Relaxed surfaces of CuS2Zn (P3m1)

Miller indices refer to the conventional cell with roughly a = 3.7 Å, c = 6.2 Å. A slab's termination, or an adsorbate's site, needn't be the most stable one. Unless it was free, the lattice is the bulk crystal's, which may come from another functional.

A (10-10) slab (5 Cu, 10 S and 5 Zn atoms), relaxed in r2SCAN with the first 8 atoms held:
20
Lattice="3.6986 0 0 0 6.215 0 0 0 28.0201" pbc="T T F"
S 1.849 0.721 11.341
Zn 1.849 3.047 11.341
S 1.849 3.904 13.476
Cu 1.849 6.196 13.476
S 0 0.721 14.544
Zn 0 3.047 14.544
S 0 3.904 16.679
Cu 0 6.196 16.679
S 1.849 3.916 6.827
Cu 1.849 5.921 7.653
Zn 0 3.169 7.984
S 0 0.782 8.188
S 0 3.884 10.233
Cu 0 6.178 10.297
S 1.849 0.705 17.744
Zn 1.849 3.043 17.725
S 1.849 3.848 19.939
Cu 1.849 6.176 19.881
Zn 0 2.686 20.46
S 0 0.552 20.972

A (0001) slab (3 Cu, 6 S and 3 Zn atoms), relaxed in r2SCAN with the first 4 atoms held:
12
Lattice="3.6986 0 0 -1.8493 3.2031 0 0 0 30.4926" pbc="T T F"
Cu 0 2.135 13.285
S 1.849 1.068 14.025
Zn 1.849 1.068 16.351
S 0 2.135 17.208
Cu 0 2.135 7.536
S 1.849 1.068 7.747
Zn 1.849 1.068 10.129
S 0 2.135 10.98
Cu 0 2.135 19.49
S 1.849 1.068 20.231
Zn 1.849 1.068 22.632
S 0 2.135 23.404

A (10-13) slab (14 Cu, 28 S and 14 Zn atoms), relaxed in r2SCAN with the first 24 atoms held:
56
Lattice="7.3972 0 0 1.8493 11.444 0 0 0 25.1155" pbc="T T F"
S 1.849 4.663 10.549
S 5.548 4.663 10.549
Zn 3.699 8.616 10.763
Zn 7.397 8.616 10.763
S 1.849 9.978 10.902
S 5.548 9.978 10.902
Cu 1.849 2.468 11.087
Cu 5.548 2.468 11.087
S 3.699 1.974 12.289
S 7.397 1.974 12.289
Zn 1.849 5.927 12.502
Zn 5.548 5.927 12.502
S 3.699 7.288 12.642
S 7.397 7.288 12.642
Cu 1.849 11.223 12.827
Cu 5.548 11.223 12.827
S 3.699 10.728 14.028
S 7.397 10.728 14.028
Zn 3.699 3.237 14.242
Zn 7.397 3.237 14.242
S 1.849 4.599 14.381
S 5.548 4.599 14.381
Cu 3.699 8.533 14.566
Cu 7.397 8.533 14.566
S 6.345 10 7.11
S 8.456 10.003 7.11
S 3.667 4.127 7.163
S 7.426 4.112 7.198
Zn 5.538 3.067 7.723
Zn 1.857 2.957 7.756
Cu 1.874 8.2 8.073
Cu 5.522 8.202 8.075
S 3.698 7.309 8.838
S 7.397 7.269 8.863
Zn 5.642 11.303 8.984
Zn 9.153 11.308 8.984
S 1.852 1.108 9.051
S 5.546 1.318 9.151
Cu 3.699 5.033 9.249
Cu 7.397 5.061 9.285
S 1.849 7.978 15.688
S 5.547 7.977 15.689
Zn 1.851 0.463 16.122
Zn 5.549 0.466 16.125
S 3.7 1.852 16.131
S 7.399 1.851 16.132
Cu 1.847 5.821 16.422
Cu 5.545 5.821 16.424
Cu 3.704 3.785 17.086
Cu 7.403 3.787 17.083
Zn 1.851 9.519 17.353
Zn 5.548 9.519 17.353
S 3.696 5.79 17.702
S 7.396 5.791 17.702
S 3.699 10.571 18.015
S 7.398 10.57 18.014

A (11-20) slab (7 Cu, 14 S and 7 Zn atoms), relaxed in r2SCAN:
28
Lattice="6.215 0 0 0 6.4062 0 0 0 25.2358" pbc="T T F"
S 3.899 4.437 6.825
S 0.774 2.124 7.14
Zn 2.957 2.526 7.452
Cu 5.915 3.97 7.565
Zn 3.098 5.327 8.794
Cu 0.042 1.041 8.931
S 3.949 1.067 8.882
S 0.751 5.318 8.97
S 3.907 4.27 10.724
S 0.756 2.097 10.795
Zn 3.091 2.108 10.773
Cu 6.208 4.231 10.797
Cu 0.011 1.021 12.618
S 3.932 1.036 12.618
S 0.746 5.302 12.618
Zn 3.075 5.299 12.618
S 0.756 2.097 14.441
Cu 6.208 4.231 14.439
Zn 3.091 2.108 14.462
S 3.907 4.27 14.512
Cu 0.042 1.041 16.304
S 0.751 5.318 16.265
S 3.949 1.067 16.353
Zn 3.098 5.327 16.442
Cu 5.915 3.97 17.671
Zn 2.957 2.526 17.783
S 0.774 2.124 18.096
S 3.899 4.437 18.411
